Relaxed structures from a DFT study of the aqueous cleavage of the Si-O bond of Si(CH3)(OH)2-OH (a cluster model of a low-k organosilicate) by HF; 3 further explicit waters

They can include metastable forms and fragments. Learned potentials proposed many of the starting structures.

The reactants' complex (1 C, 1 F, 13 H, 6 O and 1 Si atoms, singlet), relaxed in B3LYP-D4 in a continuum of water:
22
pbc="F F F"
C 3.044 0.445 1.259
Si 1.413 0.212 0.435
O 1.199 1.41 -0.666
O 0.227 0.17 1.563
O 1.322 -1.272 -0.326
F -0.678 1.101 -2.559
O -2.318 1.079 1.049
O -2.322 -0.143 -1.392
O -1.093 -2.457 -0.878
H 3.867 0.334 0.535
H 3.114 1.449 1.709
H 3.185 -0.301 2.057
H 0.52 1.31 -1.374
H -0.681 0.497 1.363
H 1.961 -1.463 -1.029
H -1.435 0.534 -2.046
H -2.98 0.793 1.699
H -2.391 2.047 1.02
H -2.412 0.3 -0.511
H -1.922 -1.039 -1.194
H -0.203 -2.103 -0.637
H -1.416 -2.902 -0.08

An intermediate (1 C, 1 F, 13 H, 6 O and 1 Si atoms, singlet), relaxed in B3LYP-D4 in a continuum of water:
22
pbc="F F F"
C 1.415 -2.315 1.153
Si 0.828 -0.921 0.042
O 1.772 0.488 -0.125
O -0.598 -1.033 -0.914
O -0.182 -0.133 1.266
F 1.691 -1.618 -1.349
O -1.833 1.188 -1.257
O -2.451 1.199 1.208
O 0.303 2.603 -1.079
H 0.685 -3.142 1.1
H 2.391 -2.717 0.844
H 1.474 -2.006 2.208
H 2.494 0.371 -0.761
H -0.426 -1.471 -1.761
H 0.307 0.079 2.073
H -1.386 0.261 -1.203
H -1.036 1.838 -1.269
H -2.238 1.282 -0.312
H -3.192 0.622 1.45
H -1.618 0.648 1.329
H 0.903 1.896 -0.724
H 0.699 2.881 -1.92

An intermediate (1 C, 1 F, 13 H, 6 O and 1 Si atoms, singlet), relaxed in B3LYP-D4 in a continuum of water:
22
pbc="F F F"
C 0.466 0.122 2.886
Si -0.35 -0.343 1.278
O 0.153 -1.732 0.476
O 1.136 0.577 0.339
O -1.297 0.756 0.432
F -1.715 -1.109 1.964
O 0.561 -1.99 -2.252
O 1.122 0.693 -2.253
O -1.291 1.993 -2.03
H 0.065 -0.471 3.721
H 1.558 -0.014 2.854
H 0.275 1.186 3.102
H -0.367 -2.515 0.716
H 2.018 0.265 0.596
H -2.243 0.635 0.605
H 1.141 0.627 -0.682
H 0.39 -1.938 -1.281
H -0.284 -2.257 -2.643
H 0.894 -0.25 -2.435
H 0.28 1.194 -2.366
H -1.303 1.62 -1.117
H -1.209 2.952 -1.912

An intermediate (1 C, 1 F, 13 H, 6 O and 1 Si atoms, singlet), relaxed in B3LYP-D4 in a continuum of water:
22
pbc="F F F"
C -1.108 -0.852 2.149
Si 0.611 -0.561 1.496
O 1.617 0.573 2.19
O 1.02 -1.16 -0.024
O -0.179 1.008 0.457
F 1.394 -1.824 2.31
O 0.252 -0.367 -2.502
O 1.397 1.955 -1.516
O -2.115 0.36 -1.303
H -1.147 -1.726 2.815
H -1.46 0.029 2.709
H -1.817 -1.016 1.322
H 1.414 1.498 1.995
H 1.527 -1.986 0.013
H 0.441 1.435 -0.197
H 0.565 -0.764 -1.649
H -1.42 0.006 -1.905
H 0.489 -0.996 -3.2
H 1.075 2.781 -1.908
H 1.076 1.241 -2.113
H -0.98 0.773 -0.089
H -2.65 -0.408 -1.052
